Relaxed crystal structures

Mn4Ni9Hg6 (P4/m), relaxed in r2SCAN:
{"group": "P4/m", "cell": {"a": 9.621, "c": 2.99}, "sites": [["Ni", "1a", 0, 0, 0], ["Ni", "4j", 0.2781, 0.9077, 0], ["Ni", "4j", 0.3777, 0.1914, 0], ["Mn", "4k", 0.1923, 0.0964, 0.5], ["Hg", "2f", 0, 0.5, 0.5], ["Hg", "4k", 0.3016, 0.4066, 0.5]]}

WMn4Ni8Hg8 (P4/m), relaxed in r2SCAN:
{"group": "P4/m", "cell": {"a": 10.875, "c": 3.045}, "sites": [["W", "1a", 0, 0, 0], ["Ni", "4j", 0.2144, 0.8545, 0], ["Ni", "4j", 0.3793, 0.0632, 0], ["Mn", "4k", 0.1925, 0.0349, 0.5], ["Hg", "4k", 0.4225, 0.8667, 0.5], ["Hg", "4k", 0.3466, 0.2643, 0.5]]}

WMn4Ni8Cd8 (P4/m), relaxed in r2SCAN:
{"group": "P4/m", "cell": {"a": 10.864, "c": 2.978}, "sites": [["W", "1a", 0, 0, 0], ["Ni", "4j", 0.2155, 0.8516, 0], ["Ni", "4j", 0.3779, 0.0665, 0], ["Mn", "4k", 0.194, 0.0348, 0.5], ["Cd", "4k", 0.4236, 0.869, 0.5], ["Cd", "4k", 0.3472, 0.2678, 0.5]]}

Mn2FeNi4Cd4 (P4/mmm), relaxed in r2SCAN:
{"group": "P4/mmm", "cell": {"a": 7.959, "c": 2.811}, "sites": [["Fe", "1b", 0, 0, 0.5], ["Ni", "4l", 0.2411, 0, 0], ["Mn", "2e", 0, 0.5, 0.5], ["Cd", "4k", 0.2956, 0.2956, 0.5]]}

Mn4Ni9Cd8 (P4/m), relaxed in r2SCAN:
{"group": "P4/m", "cell": {"a": 10.778, "c": 2.932}, "sites": [["Ni", "1a", 0, 0, 0], ["Ni", "4j", 0.2147, 0.8483, 0], ["Ni", "4j", 0.3701, 0.0725, 0], ["Mn", "4k", 0.1892, 0.0327, 0.5], ["Cd", "4k", 0.425, 0.8731, 0.5], ["Cd", "4k", 0.3536, 0.2801, 0.5]]}

Mn3Ni9Cd8In (Pm), relaxed in r2SCAN:
{"group": "Pm", "cell": {"a": 10.896, "b": 2.951, "c": 10.856, "beta": 88.95}, "sites": [["Ni", "1a", 0.992, 0, 0.999], ["Ni", "1a", 0.22, 0, 0.834], ["Ni", "1a", 0.1512, 0, 0.2254], ["Ni", "1a", 0.7881, 0, 0.1537], ["Ni", "1a", 0.853, 0, 0.7876], ["Ni", "1a", 0.3882, 0, 0.0736], ["Ni", "1a", 0.9328, 0, 0.3716], ["Ni", "1a", 0.6264, 0, 0.9336], ["Ni", "1a", 0.0765, 0, 0.632], ["In", "1b", 0.1929, 0.5, 0.0312], ["Mn", "1b", 0.9673, 0.5, 0.1905], ["Mn", "1b", 0.8086, 0.5, 0.9688], ["Mn", "1b", 0.0343, 0.5, 0.8109], ["Cd", "1b", 0.4295, 0.5, 0.8673], ["Cd", "1b", 0.1275, 0.5, 0.4284], ["Cd", "1b", 0.5818, 0.5, 0.1346], ["Cd", "1b", 0.8789, 0.5, 0.5774], ["Cd", "1b", 0.3546, 0.5, 0.2813], ["Cd", "1b", 0.7295, 0.5, 0.3559], ["Cd", "1b", 0.6565, 0.5, 0.7281], ["Cd", "1b", 0.2843, 0.5, 0.6392]]}

FeNi2Zn (P4/mmm), relaxed in r2SCAN:
{"group": "P4/mmm", "cell": {"a": 3.734, "c": 3.306}, "sites": [["Fe", "1a", 0, 0, 0], ["Zn", "1c", 0.5, 0.5, 0], ["Ni", "2e", 0, 0.5, 0.5]]}

Ni5Pd4 (Immm), relaxed in r2SCAN:
{"group": "Immm", "cell": {"a": 2.675, "b": 7.821, "c": 11.039}, "sites": [["Ni", "2a", 0, 0, 0], ["Ni", "8l", 0, 0.3374, 0.3372], ["Pd", "4i", 0, 0, 0.3211], ["Pd", "4g", 0, 0.3216, 0]]}

Ni7Pd2 (Immm), relaxed in r2SCAN:
{"group": "Immm", "cell": {"a": 2.586, "b": 7.682, "c": 10.588}, "sites": [["Ni", "2a", 0, 0, 0], ["Ni", "8l", 0, 0.3388, 0.328], ["Ni", "4i", 0, 0, 0.3254], ["Pd", "4g", 0, 0.3263, 0]]}
